Relaxed structures from a DFT study of MeOH adsorbed on bare Ta(110)

They can include metastable forms and reference structures, such as a clean host or a free molecule. Learned potentials proposed many of the starting structures, and made any amorphous part.

A slab (CH4OTa64), relaxed in r2SCAN+rVV10 with the first 32 atoms held:
70
Lattice="11.4097 0 0 -3.8032 10.7572 0 0 0 24" pbc="T T F"
Ta 0.951 1.345 5
Ta 3.803 1.345 5
Ta 6.656 1.345 5
Ta 9.508 1.345 5
Ta 0 4.034 5
Ta 2.852 4.034 5
Ta 5.705 4.034 5
Ta 8.557 4.034 5
Ta -0.951 6.723 5
Ta 1.902 6.723 5
Ta 4.754 6.723 5
Ta 7.606 6.723 5
Ta -1.902 9.412 5
Ta 0.951 9.412 5
Ta 3.803 9.412 5
Ta 6.656 9.412 5
Ta 0 0 7.329
Ta 2.852 0 7.329
Ta 5.705 0 7.329
Ta 8.557 0 7.329
Ta -0.951 2.689 7.329
Ta 1.902 2.689 7.329
Ta 4.754 2.689 7.329
Ta 7.606 2.689 7.329
Ta -1.902 5.379 7.329
Ta 0.951 5.379 7.329
Ta 3.803 5.379 7.329
Ta 6.656 5.379 7.329
Ta -2.852 8.068 7.329
Ta 0 8.068 7.329
Ta 2.852 8.068 7.329
Ta 5.705 8.068 7.329
Ta 0.942 1.339 9.635
Ta 6.651 1.343 9.649
Ta 9.499 1.338 9.643
Ta 0.001 4.034 9.645
Ta 8.555 4.034 9.646
Ta -0.944 6.729 9.644
Ta 1.908 6.724 9.649
Ta 4.748 6.729 9.644
Ta 7.614 6.728 9.633
Ta -1.898 9.413 9.648
Ta 0.951 9.411 9.649
Ta 3.802 9.412 9.648
Ta 6.652 9.411 9.647
Ta 3.813 1.342 9.652
Ta 2.855 4.041 9.672
Ta 5.704 4.027 9.67
Ta 1.803 2.679 11.84
Ta 6.742 5.382 11.839
Ta -0.001 0.001 11.887
Ta 2.869 0.006 11.886
Ta 5.702 0.009 11.893
Ta 7.604 2.667 11.886
Ta 10.441 2.681 11.884
Ta -1.892 5.387 11.886
Ta 0.962 5.389 11.886
Ta 3.803 5.421 11.943
Ta -0.022 8.083 11.888
Ta 2.856 8.052 11.895
Ta 5.686 8.061 11.886
Ta 8.555 8.065 11.886
Ta 4.772 10.738 11.887
Ta 4.771 2.646 11.95
O 4.175 4.017 13.826
H 3.234 3.876 14.06
H 5.995 4.39 14.697
C 4.971 4.247 15.036
H 4.595 5.141 15.53
H 4.898 3.364 15.668

A slab (CH4OTa64), relaxed in r2SCAN+rVV10 with the first 32 atoms held:
70
Lattice="11.4097 0 0 -3.8032 10.7572 0 0 0 24" pbc="T T F"
Ta 0.951 1.345 5
Ta 3.803 1.345 5
Ta 6.656 1.345 5
Ta 9.508 1.345 5
Ta 0 4.034 5
Ta 2.852 4.034 5
Ta 5.705 4.034 5
Ta 8.557 4.034 5
Ta -0.951 6.723 5
Ta 1.902 6.723 5
Ta 4.754 6.723 5
Ta 7.606 6.723 5
Ta -1.902 9.412 5
Ta 0.951 9.412 5
Ta 3.803 9.412 5
Ta 6.656 9.412 5
Ta 0 0 7.329
Ta 2.852 0 7.329
Ta 5.705 0 7.329
Ta 8.557 0 7.329
Ta -0.951 2.689 7.329
Ta 1.902 2.689 7.329
Ta 4.754 2.689 7.329
Ta 7.606 2.689 7.329
Ta -1.902 5.379 7.329
Ta 0.951 5.379 7.329
Ta 3.803 5.379 7.329
Ta 6.656 5.379 7.329
Ta -2.852 8.068 7.329
Ta 0 8.068 7.329
Ta 2.852 8.068 7.329
Ta 5.705 8.068 7.329
Ta 0.954 1.345 9.648
Ta 3.803 1.344 9.649
Ta 6.654 1.345 9.648
Ta 9.504 1.343 9.647
Ta -0.009 4.029 9.635
Ta 5.7 4.032 9.648
Ta 8.548 4.027 9.643
Ta -0.95 6.723 9.645
Ta 7.604 6.724 9.646
Ta -1.895 9.419 9.645
Ta 0.957 9.413 9.649
Ta 3.797 9.418 9.644
Ta 6.663 9.417 9.633
Ta 2.862 4.031 9.653
Ta 1.904 6.731 9.672
Ta 4.754 6.716 9.67
Ta 0.853 5.368 11.84
Ta 5.791 8.071 11.84
Ta 2.831 0.016 11.888
Ta -0.952 2.691 11.887
Ta 1.918 2.695 11.886
Ta 4.751 2.698 11.893
Ta 7.625 2.67 11.887
Ta 3.82 5.336 11.95
Ta 6.654 5.356 11.886
Ta 9.491 5.371 11.884
Ta -2.843 8.076 11.885
Ta 0.011 8.078 11.886
Ta 2.851 8.11 11.943
Ta 1.905 10.742 11.895
Ta 4.735 10.751 11.886
Ta 7.604 10.754 11.886
O 3.233 6.713 13.826
H 2.291 6.57 14.061
H 5.049 7.113 14.696
C 4.027 6.956 15.036
H 3.639 7.844 15.529
H 3.967 6.072 15.668

A slab (CH4OTa64), relaxed in r2SCAN+rVV10 with the first 32 atoms held:
70
Lattice="11.4097 0 0 -3.8032 10.7572 0 0 0 24" pbc="T T F"
Ta 0.951 1.345 5
Ta 3.803 1.345 5
Ta 6.656 1.345 5
Ta 9.508 1.345 5
Ta 0 4.034 5
Ta 2.852 4.034 5
Ta 5.705 4.034 5
Ta 8.557 4.034 5
Ta -0.951 6.723 5
Ta 1.902 6.723 5
Ta 4.754 6.723 5
Ta 7.606 6.723 5
Ta -1.902 9.412 5
Ta 0.951 9.412 5
Ta 3.803 9.412 5
Ta 6.656 9.412 5
Ta 0 0 7.329
Ta 2.852 0 7.329
Ta 5.705 0 7.329
Ta 8.557 0 7.329
Ta -0.951 2.689 7.329
Ta 1.902 2.689 7.329
Ta 4.754 2.689 7.329
Ta 7.606 2.689 7.329
Ta -1.902 5.379 7.329
Ta 0.951 5.379 7.329
Ta 3.803 5.379 7.329
Ta 6.656 5.379 7.329
Ta -2.852 8.068 7.329
Ta 0 8.068 7.329
Ta 2.852 8.068 7.329
Ta 5.705 8.068 7.329
Ta 0.951 1.344 9.641
Ta 3.801 1.342 9.643
Ta 9.508 1.344 9.648
Ta -0.001 4.031 9.645
Ta 5.699 4.039 9.649
Ta 7.608 6.725 9.643
Ta -1.901 9.412 9.649
Ta 3.805 9.415 9.644
Ta 6.654 9.411 9.642
Ta 6.651 1.351 9.652
Ta 2.857 4.042 9.667
Ta 8.55 4.037 9.653
Ta -0.943 6.721 9.652
Ta 1.907 6.72 9.652
Ta 4.749 6.72 9.659
Ta 0.956 9.407 9.654
Ta 2.848 0.002 11.895
Ta 5.705 0.005 11.891
Ta 8.56 0.001 11.892
Ta -0.95 2.684 11.893
Ta 1.905 2.692 11.861
Ta 4.755 2.682 11.863
Ta 7.625 2.675 11.893
Ta -1.899 5.38 11.89
Ta 0.947 5.374 11.868
Ta 6.67 5.376 11.867
Ta -2.854 8.069 11.892
Ta -0.023 8.081 11.892
Ta 2.851 8.079 11.869
Ta 5.695 8.053 11.863
Ta 7.605 10.755 11.879
Ta 3.814 5.391 12.118
O 3.754 5.245 14.321
H 3.348 4.391 14.537
H 5.027 6.646 15.078
H 5.585 4.964 15.285
C 4.723 5.632 15.326
H 4.245 5.603 16.304

A slab (CH4OTa64), relaxed in r2SCAN+rVV10 with the first 32 atoms held:
70
Lattice="11.4097 0 0 -3.8032 10.7572 0 0 0 24" pbc="T T F"
Ta 0.951 1.345 5
Ta 3.803 1.345 5
Ta 6.656 1.345 5
Ta 9.508 1.345 5
Ta 0 4.034 5
Ta 2.852 4.034 5
Ta 5.705 4.034 5
Ta 8.557 4.034 5
Ta -0.951 6.723 5
Ta 1.902 6.723 5
Ta 4.754 6.723 5
Ta 7.606 6.723 5
Ta -1.902 9.412 5
Ta 0.951 9.412 5
Ta 3.803 9.412 5
Ta 6.656 9.412 5
Ta 0 0 7.329
Ta 2.852 0 7.329
Ta 5.705 0 7.329
Ta 8.557 0 7.329
Ta -0.951 2.689 7.329
Ta 1.902 2.689 7.329
Ta 4.754 2.689 7.329
Ta 7.606 2.689 7.329
Ta -1.902 5.379 7.329
Ta 0.951 5.379 7.329
Ta 3.803 5.379 7.329
Ta 6.656 5.379 7.329
Ta -2.852 8.068 7.329
Ta 0 8.068 7.329
Ta 2.852 8.068 7.329
Ta 5.705 8.068 7.329
Ta 0.95 1.345 9.641
Ta 3.801 1.342 9.645
Ta 9.507 1.345 9.649
Ta -0.002 4.031 9.643
Ta 1.908 6.72 9.649
Ta 7.609 6.726 9.644
Ta -1.902 9.413 9.649
Ta 3.805 9.415 9.643
Ta 6.654 9.411 9.642
Ta 6.65 1.351 9.652
Ta 2.858 4.041 9.667
Ta 5.7 4.039 9.652
Ta 8.55 4.037 9.654
Ta -0.943 6.721 9.652
Ta 4.752 6.717 9.659
Ta 0.956 9.407 9.653
Ta 2.847 0 11.893
Ta 5.705 0.003 11.89
Ta 8.559 -0.001 11.892
Ta -0.948 2.686 11.895
Ta 1.903 2.694 11.862
Ta 4.751 2.685 11.868
Ta 7.626 2.673 11.892
Ta -1.897 5.381 11.891
Ta 0.943 5.377 11.863
Ta 6.667 5.381 11.869
Ta -2.853 8.071 11.892
Ta -0.02 8.08 11.893
Ta 2.845 8.081 11.867
Ta 5.694 8.054 11.863
Ta 7.604 10.756 11.879
Ta 3.812 5.394 12.118
O 3.694 5.292 14.321
H 3.021 4.63 14.541
H 4.609 6.948 15.081
C 3.743 6.338 15.324
H 2.835 6.942 15.273
H 3.859 5.879 16.305

A slab (CH4OTa64), relaxed in r2SCAN+rVV10 with the first 32 atoms held:
70
Lattice="11.4097 0 0 -3.8032 10.7572 0 0 0 24" pbc="T T F"
Ta 0.951 1.345 5
Ta 3.803 1.345 5
Ta 6.656 1.345 5
Ta 9.508 1.345 5
Ta 0 4.034 5
Ta 2.852 4.034 5
Ta 5.705 4.034 5
Ta 8.557 4.034 5
Ta -0.951 6.723 5
Ta 1.902 6.723 5
Ta 4.754 6.723 5
Ta 7.606 6.723 5
Ta -1.902 9.412 5
Ta 0.951 9.412 5
Ta 3.803 9.412 5
Ta 6.656 9.412 5
Ta 0 0 7.329
Ta 2.852 0 7.329
Ta 5.705 0 7.329
Ta 8.557 0 7.329
Ta -0.951 2.689 7.329
Ta 1.902 2.689 7.329
Ta 4.754 2.689 7.329
Ta 7.606 2.689 7.329
Ta -1.902 5.379 7.329
Ta 0.951 5.379 7.329
Ta 3.803 5.379 7.329
Ta 6.656 5.379 7.329
Ta -2.852 8.068 7.329
Ta 0 8.068 7.329
Ta 2.852 8.068 7.329
Ta 5.705 8.068 7.329
Ta 0.96 1.34 9.65
Ta 9.52 1.336 9.641
Ta 3.802 1.351 9.646
Ta 0.011 4.034 9.638
Ta 2.851 4.042 9.64
Ta -0.96 6.728 9.644
Ta 1.879 6.737 9.645
Ta 7.607 6.719 9.643
Ta 0.932 9.425 9.649
Ta 3.784 9.42 9.646
Ta 6.651 9.405 9.639
Ta 6.652 1.347 9.654
Ta 5.709 4.033 9.658
Ta 8.568 4.027 9.651
Ta 4.746 6.729 9.673
Ta -1.911 9.414 9.651
Ta 2.835 0.029 11.887
Ta 5.66 0.032 11.899
Ta 7.673 2.639 11.885
Ta -0.901 2.687 11.878
Ta 1.919 2.709 11.876
Ta 4.774 2.731 11.931
Ta 6.738 5.299 11.883
Ta -1.876 5.361 11.889
Ta 0.914 5.404 11.878
Ta 3.774 5.407 11.93
Ta 8.533 8.03 11.893
Ta -0.052 8.105 11.901
Ta 2.748 8.132 11.901
Ta 5.686 8.086 11.941
Ta 4.743 10.745 11.86
Ta 7.602 10.719 11.877
H 5.194 4.443 12.97
O 4.212 7.135 13.22
C 4.204 7.13 14.671
H 5.057 6.547 15.019
H 3.269 6.681 15.008
H 4.276 8.161 15.019

A slab (CH4OTa64), relaxed in r2SCAN+rVV10 with the first 32 atoms held:
70
Lattice="11.4097 0 0 -3.8032 10.7572 0 0 0 24" pbc="T T F"
Ta 0.951 1.345 5
Ta 3.803 1.345 5
Ta 6.656 1.345 5
Ta 9.508 1.345 5
Ta 0 4.034 5
Ta 2.852 4.034 5
Ta 5.705 4.034 5
Ta 8.557 4.034 5
Ta -0.951 6.723 5
Ta 1.902 6.723 5
Ta 4.754 6.723 5
Ta 7.606 6.723 5
Ta -1.902 9.412 5
Ta 0.951 9.412 5
Ta 3.803 9.412 5
Ta 6.656 9.412 5
Ta 0 0 7.329
Ta 2.852 0 7.329
Ta 5.705 0 7.329
Ta 8.557 0 7.329
Ta -0.951 2.689 7.329
Ta 1.902 2.689 7.329
Ta 4.754 2.689 7.329
Ta 7.606 2.689 7.329
Ta -1.902 5.379 7.329
Ta 0.951 5.379 7.329
Ta 3.803 5.379 7.329
Ta 6.656 5.379 7.329
Ta -2.852 8.068 7.329
Ta 0 8.068 7.329
Ta 2.852 8.068 7.329
Ta 5.705 8.068 7.329
Ta 0.958 1.338 9.65
Ta 9.512 1.334 9.638
Ta 6.648 1.352 9.644
Ta 0.013 4.026 9.641
Ta 2.858 4.041 9.639
Ta 5.709 4.035 9.643
Ta 1.888 6.738 9.646
Ta -1.908 9.412 9.646
Ta 0.933 9.426 9.649
Ta 3.783 9.429 9.645
Ta 6.648 9.411 9.64
Ta 3.799 1.353 9.651
Ta 8.567 4.026 9.651
Ta -0.955 6.726 9.654
Ta 4.746 6.729 9.673
Ta 7.609 6.72 9.658
Ta 2.82 0.007 11.887
Ta 5.653 0.036 11.901
Ta 8.521 0.026 11.878
Ta -0.932 2.643 11.878
Ta 1.936 2.706 11.877
Ta 4.782 2.725 11.893
Ta 7.631 2.671 11.889
Ta -1.832 5.333 11.885
Ta 6.759 5.328 11.883
Ta 0.959 5.393 11.86
Ta 3.78 5.39 11.941
Ta 8.524 8.035 11.932
Ta -0.045 8.099 11.899
Ta 2.757 8.144 11.901
Ta 5.669 8.086 11.93
Ta 7.593 10.734 11.876
H 7.05 7.069 12.97
O 4.187 7.097 13.219
C 4.19 7.106 14.67
H 5.041 6.521 15.019
H 3.254 6.668 15.019
H 4.272 8.14 15.008

A slab (CH4OTa64), relaxed in rev-vdW-DF2 with the first 32 atoms held:
70
Lattice="11.4314 0 0 -3.8105 10.7776 0 0 0 24.0456" pbc="T T F"
Ta 0.953 1.348 5.009
Ta 3.81 1.348 5.009
Ta 6.669 1.348 5.009
Ta 9.526 1.348 5.009
Ta 0 4.042 5.009
Ta 2.857 4.042 5.009
Ta 5.716 4.042 5.009
Ta 8.573 4.042 5.009
Ta -0.953 6.736 5.009
Ta 1.906 6.736 5.009
Ta 4.763 6.736 5.009
Ta 7.621 6.736 5.009
Ta -1.906 9.43 5.009
Ta 0.953 9.43 5.009
Ta 3.81 9.43 5.009
Ta 6.669 9.43 5.009
Ta 0 0 7.343
Ta 2.857 0 7.343
Ta 5.716 0 7.343
Ta 8.573 0 7.343
Ta -0.953 2.694 7.343
Ta 1.906 2.694 7.343
Ta 4.763 2.694 7.343
Ta 7.621 2.694 7.343
Ta -1.906 5.389 7.343
Ta 0.953 5.389 7.343
Ta 3.81 5.389 7.343
Ta 6.669 5.389 7.343
Ta -2.857 8.083 7.343
Ta 0 8.083 7.343
Ta 2.857 8.083 7.343
Ta 5.716 8.083 7.343
Ta 0.956 1.347 9.666
Ta 3.811 1.346 9.669
Ta 6.667 1.348 9.667
Ta 9.523 1.347 9.666
Ta -0.009 4.037 9.654
Ta 2.869 4.04 9.674
Ta 5.711 4.041 9.668
Ta 8.565 4.036 9.662
Ta -0.952 6.736 9.663
Ta 1.909 6.743 9.689
Ta 4.762 6.73 9.685
Ta 7.618 6.737 9.664
Ta -1.898 9.435 9.664
Ta 0.959 9.429 9.669
Ta 3.803 9.437 9.662
Ta 6.675 9.434 9.653
Ta 2.84 0.011 11.905
Ta 1.919 2.699 11.904
Ta 4.759 2.705 11.909
Ta 7.637 2.679 11.904
Ta 10.475 2.695 11.905
Ta 0.865 5.374 11.861
Ta 6.663 5.375 11.906
Ta 9.509 5.382 11.902
Ta -2.849 8.091 11.903
Ta 0.012 8.085 11.907
Ta 5.788 8.087 11.861
Ta -3.81 10.774 11.903
Ta 1.91 10.761 11.91
Ta 4.747 10.771 11.904
Ta 3.834 5.351 11.967
Ta 2.855 8.126 11.96
O 3.204 6.717 13.866
H 2.246 6.562 14.079
H 5.015 7.119 14.768
C 3.982 6.955 15.095
H 3.583 7.847 15.594
H 3.916 6.062 15.728

A slab (CH4OTa64), relaxed in vdW-DF2 with the first 32 atoms held:
70
Lattice="11.7143 0 0 -3.9048 11.0444 0 0 0 24.6408" pbc="T T F"
Ta 0.976 1.381 5.133
Ta 3.905 1.381 5.133
Ta 6.834 1.381 5.133
Ta 9.762 1.381 5.133
Ta 0 4.142 5.133
Ta 2.928 4.142 5.133
Ta 5.857 4.142 5.133
Ta 8.786 4.142 5.133
Ta -0.976 6.902 5.133
Ta 1.953 6.902 5.133
Ta 4.881 6.902 5.133
Ta 7.809 6.902 5.133
Ta -1.953 9.663 5.133
Ta 0.976 9.663 5.133
Ta 3.905 9.663 5.133
Ta 6.834 9.663 5.133
Ta 0 0 7.525
Ta 2.928 0 7.525
Ta 5.857 0 7.525
Ta 8.786 0 7.525
Ta -0.976 2.761 7.525
Ta 1.953 2.761 7.525
Ta 4.881 2.761 7.525
Ta 7.809 2.761 7.525
Ta -1.953 5.523 7.525
Ta 0.976 5.523 7.525
Ta 3.905 5.523 7.525
Ta 6.834 5.523 7.525
Ta -2.928 8.283 7.525
Ta 0 8.283 7.525
Ta 2.928 8.283 7.525
Ta 5.857 8.283 7.525
Ta 0.979 1.379 9.905
Ta 3.904 1.38 9.906
Ta 6.833 1.38 9.904
Ta 9.758 1.381 9.905
Ta -0.01 4.136 9.891
Ta 2.94 4.139 9.912
Ta 5.851 4.141 9.905
Ta 8.777 4.136 9.898
Ta -0.974 6.901 9.902
Ta 1.955 6.911 9.932
Ta 4.881 6.895 9.927
Ta 7.807 6.904 9.903
Ta -1.945 9.668 9.9
Ta 0.984 9.663 9.907
Ta 3.897 9.67 9.901
Ta 6.841 9.668 9.891
Ta 5.94 8.289 12.149
Ta 2.906 0.01 12.191
Ta 7.83 2.745 12.19
Ta 1.969 2.764 12.193
Ta 4.876 2.776 12.198
Ta 10.736 2.764 12.195
Ta 0.877 5.505 12.151
Ta 3.934 5.466 12.25
Ta 6.823 5.508 12.195
Ta 9.742 5.513 12.192
Ta -2.915 8.294 12.193
Ta 0.014 8.286 12.194
Ta 2.92 8.345 12.247
Ta 1.958 11.027 12.2
Ta 4.861 11.037 12.193
Ta 7.81 11.04 12.193
O 3.278 6.879 14.252
H 2.338 6.696 14.485
H 5.085 7.295 15.186
C 4.067 7.098 15.51
H 3.647 7.955 16.032
H 4.018 6.19 16.107

A slab (CH4OTa64), relaxed in RPBE with the first 32 atoms held:
70
Lattice="11.5683 0 0 -3.8561 10.9067 0 0 0 24.3336" pbc="T T F"
Ta 0.964 1.364 5.069
Ta 3.856 1.364 5.069
Ta 6.748 1.364 5.069
Ta 9.64 1.364 5.069
Ta 0 4.09 5.069
Ta 2.892 4.09 5.069
Ta 5.784 4.09 5.069
Ta 8.676 4.09 5.069
Ta -0.964 6.816 5.069
Ta 1.928 6.816 5.069
Ta 4.82 6.816 5.069
Ta 7.712 6.816 5.069
Ta -1.928 9.543 5.069
Ta 0.964 9.543 5.069
Ta 3.856 9.543 5.069
Ta 6.748 9.543 5.069
Ta 0 0 7.431
Ta 2.892 0 7.431
Ta 5.784 0 7.431
Ta 8.676 0 7.431
Ta -0.964 2.726 7.431
Ta 1.928 2.726 7.431
Ta 4.82 2.726 7.431
Ta 7.712 2.726 7.431
Ta -1.928 5.454 7.431
Ta 0.964 5.454 7.431
Ta 3.856 5.454 7.431
Ta 6.748 5.454 7.431
Ta -2.892 8.18 7.431
Ta 0 8.18 7.431
Ta 2.892 8.18 7.431
Ta 5.784 8.18 7.431
Ta 0.967 1.362 9.782
Ta 3.856 1.364 9.785
Ta 6.747 1.363 9.784
Ta 9.637 1.364 9.781
Ta -0.009 4.084 9.767
Ta 2.902 4.09 9.79
Ta 5.778 4.09 9.783
Ta 8.667 4.085 9.777
Ta -0.962 6.815 9.78
Ta 1.93 6.825 9.805
Ta 4.819 6.81 9.803
Ta 7.709 6.818 9.781
Ta -1.921 9.548 9.778
Ta 0.971 9.542 9.784
Ta 3.849 9.547 9.782
Ta 6.755 9.548 9.768
Ta 2.873 0.01 12.038
Ta -0.966 2.732 12.038
Ta 1.941 2.729 12.038
Ta 4.812 2.745 12.043
Ta 7.728 2.712 12.037
Ta 0.874 5.438 11.993
Ta 6.742 5.438 12.039
Ta 9.622 5.445 12.038
Ta -2.879 8.188 12.038
Ta 0.013 8.184 12.039
Ta 5.864 8.187 11.994
Ta 1.936 10.886 12.044
Ta 4.804 10.903 12.037
Ta 7.712 10.901 12.037
Ta 3.876 5.416 12.105
Ta 2.886 8.221 12.1
O 3.23 6.811 14.128
H 2.275 6.66 14.32
H 5.019 7.185 15.095
C 3.974 7.034 15.384
H 3.577 7.927 15.882
H 3.878 6.143 16.017

A slab (CH4OTa64), relaxed in rev-vdW-DF2 with the first 32 atoms held:
70
Lattice="11.4314 0 0 -3.8105 10.7776 0 0 0 24.0456" pbc="T T F"
Ta 0.953 1.348 5.009
Ta 3.81 1.348 5.009
Ta 6.669 1.348 5.009
Ta 9.526 1.348 5.009
Ta 0 4.042 5.009
Ta 2.857 4.042 5.009
Ta 5.716 4.042 5.009
Ta 8.573 4.042 5.009
Ta -0.953 6.736 5.009
Ta 1.906 6.736 5.009
Ta 4.763 6.736 5.009
Ta 7.621 6.736 5.009
Ta -1.906 9.43 5.009
Ta 0.953 9.43 5.009
Ta 3.81 9.43 5.009
Ta 6.669 9.43 5.009
Ta 0 0 7.343
Ta 2.857 0 7.343
Ta 5.716 0 7.343
Ta 8.573 0 7.343
Ta -0.953 2.694 7.343
Ta 1.906 2.694 7.343
Ta 4.763 2.694 7.343
Ta 7.621 2.694 7.343
Ta -1.906 5.389 7.343
Ta 0.953 5.389 7.343
Ta 3.81 5.389 7.343
Ta 6.669 5.389 7.343
Ta -2.857 8.083 7.343
Ta 0 8.083 7.343
Ta 2.857 8.083 7.343
Ta 5.716 8.083 7.343
Ta 0.962 1.343 9.666
Ta 6.665 1.35 9.673
Ta 9.537 1.337 9.66
Ta 3.811 1.352 9.662
Ta 0.011 4.041 9.658
Ta 2.859 4.048 9.658
Ta 5.72 4.04 9.68
Ta 8.583 4.036 9.671
Ta -0.961 6.74 9.662
Ta 1.884 6.749 9.666
Ta 4.755 6.741 9.696
Ta 7.621 6.732 9.664
Ta -1.912 9.431 9.667
Ta 0.935 9.442 9.666
Ta 3.793 9.438 9.666
Ta 6.666 9.422 9.656
Ta 2.844 0.029 11.903
Ta 5.676 0.029 11.914
Ta 7.686 2.644 11.904
Ta -0.905 2.688 11.896
Ta 1.925 2.717 11.894
Ta 4.785 2.728 11.949
Ta 6.75 5.311 11.908
Ta -1.877 5.371 11.905
Ta 0.924 5.413 11.898
Ta 8.55 8.047 11.91
Ta -0.048 8.118 11.916
Ta 2.756 8.146 11.92
Ta 7.617 10.739 11.894
Ta 4.756 10.761 11.882
Ta 3.788 5.411 11.954
Ta 5.707 8.094 11.962
H 5.203 4.447 13.002
O 4.21 7.155 13.256
C 4.198 7.149 14.712
H 5.053 6.555 15.066
H 3.252 6.703 15.051
H 4.277 8.186 15.065

A slab (CH4OTa64), relaxed in vdW-DF2 with the first 32 atoms held:
70
Lattice="11.7143 0 0 -3.9048 11.0444 0 0 0 24.6408" pbc="T T F"
Ta 0.976 1.381 5.133
Ta 3.905 1.381 5.133
Ta 6.834 1.381 5.133
Ta 9.762 1.381 5.133
Ta 0 4.142 5.133
Ta 2.928 4.142 5.133
Ta 5.857 4.142 5.133
Ta 8.786 4.142 5.133
Ta -0.976 6.902 5.133
Ta 1.953 6.902 5.133
Ta 4.881 6.902 5.133
Ta 7.809 6.902 5.133
Ta -1.953 9.663 5.133
Ta 0.976 9.663 5.133
Ta 3.905 9.663 5.133
Ta 6.834 9.663 5.133
Ta 0 0 7.525
Ta 2.928 0 7.525
Ta 5.857 0 7.525
Ta 8.786 0 7.525
Ta -0.976 2.761 7.525
Ta 1.953 2.761 7.525
Ta 4.881 2.761 7.525
Ta 7.809 2.761 7.525
Ta -1.953 5.523 7.525
Ta 0.976 5.523 7.525
Ta 3.905 5.523 7.525
Ta 6.834 5.523 7.525
Ta -2.928 8.283 7.525
Ta 0 8.283 7.525
Ta 2.928 8.283 7.525
Ta 5.857 8.283 7.525
Ta 0.986 1.376 9.908
Ta 3.906 1.388 9.902
Ta 6.83 1.383 9.91
Ta 9.774 1.371 9.898
Ta 0.011 4.141 9.896
Ta 2.929 4.149 9.895
Ta 5.86 4.141 9.915
Ta 8.796 4.136 9.908
Ta -0.986 6.906 9.9
Ta 1.93 6.917 9.905
Ta 4.872 6.908 9.935
Ta 7.809 6.898 9.902
Ta -1.961 9.665 9.907
Ta 0.958 9.676 9.907
Ta 3.886 9.671 9.905
Ta 6.831 9.655 9.895
Ta 2.913 0.035 12.19
Ta 5.816 0.035 12.203
Ta 7.88 2.708 12.189
Ta -0.922 2.755 12.184
Ta 1.977 2.789 12.182
Ta 4.903 2.809 12.239
Ta 6.921 5.437 12.194
Ta -1.926 5.501 12.194
Ta 0.945 5.549 12.186
Ta 3.873 5.544 12.238
Ta 8.752 8.241 12.2
Ta -0.052 8.321 12.205
Ta 2.805 8.358 12.206
Ta 4.873 11.028 12.169
Ta 7.802 10.998 12.184
Ta 5.852 8.299 12.251
H 5.315 4.577 13.286
O 4.304 7.343 13.573
C 4.294 7.337 15.054
H 5.111 6.702 15.399
H 3.335 6.944 15.389
H 4.429 8.361 15.402

A slab (CH4OTa64), relaxed in RPBE with the first 32 atoms held:
70
Lattice="11.5683 0 0 -3.8561 10.9067 0 0 0 24.3336" pbc="T T F"
Ta 0.964 1.364 5.069
Ta 3.856 1.364 5.069
Ta 6.748 1.364 5.069
Ta 9.64 1.364 5.069
Ta 0 4.09 5.069
Ta 2.892 4.09 5.069
Ta 5.784 4.09 5.069
Ta 8.676 4.09 5.069
Ta -0.964 6.816 5.069
Ta 1.928 6.816 5.069
Ta 4.82 6.816 5.069
Ta 7.712 6.816 5.069
Ta -1.928 9.543 5.069
Ta 0.964 9.543 5.069
Ta 3.856 9.543 5.069
Ta 6.748 9.543 5.069
Ta 0 0 7.431
Ta 2.892 0 7.431
Ta 5.784 0 7.431
Ta 8.676 0 7.431
Ta -0.964 2.726 7.431
Ta 1.928 2.726 7.431
Ta 4.82 2.726 7.431
Ta 7.712 2.726 7.431
Ta -1.928 5.454 7.431
Ta 0.964 5.454 7.431
Ta 3.856 5.454 7.431
Ta 6.748 5.454 7.431
Ta -2.892 8.18 7.431
Ta 0 8.18 7.431
Ta 2.892 8.18 7.431
Ta 5.784 8.18 7.431
Ta 0.973 1.359 9.786
Ta 3.857 1.37 9.78
Ta 6.745 1.365 9.787
Ta 9.652 1.355 9.775
Ta 0.012 4.09 9.773
Ta 2.894 4.099 9.775
Ta 5.788 4.089 9.79
Ta 8.685 4.085 9.786
Ta -0.973 6.821 9.779
Ta 1.907 6.83 9.78
Ta 4.812 6.822 9.814
Ta 7.712 6.812 9.777
Ta -1.936 9.544 9.785
Ta 3.838 9.549 9.78
Ta 6.743 9.534 9.775
Ta 0.947 9.554 9.782
Ta 2.877 0.031 12.037
Ta 5.745 0.026 12.045
Ta -0.913 2.725 12.03
Ta 7.778 2.676 12.036
Ta 1.95 2.753 12.028
Ta -1.904 5.436 12.04
Ta 6.828 5.37 12.033
Ta 0.931 5.478 12.028
Ta 8.648 8.143 12.042
Ta -0.044 8.217 12.049
Ta 4.811 10.894 12.013
Ta 7.704 10.864 12.029
Ta 4.842 2.77 12.081
Ta 3.837 5.478 12.092
Ta 2.791 8.239 12.055
Ta 5.768 8.194 12.104
H 5.262 4.5 13.131
O 4.255 7.254 13.435
C 4.232 7.264 14.901
H 3.286 6.821 15.241
H 4.306 8.304 15.246
H 5.083 6.677 15.271
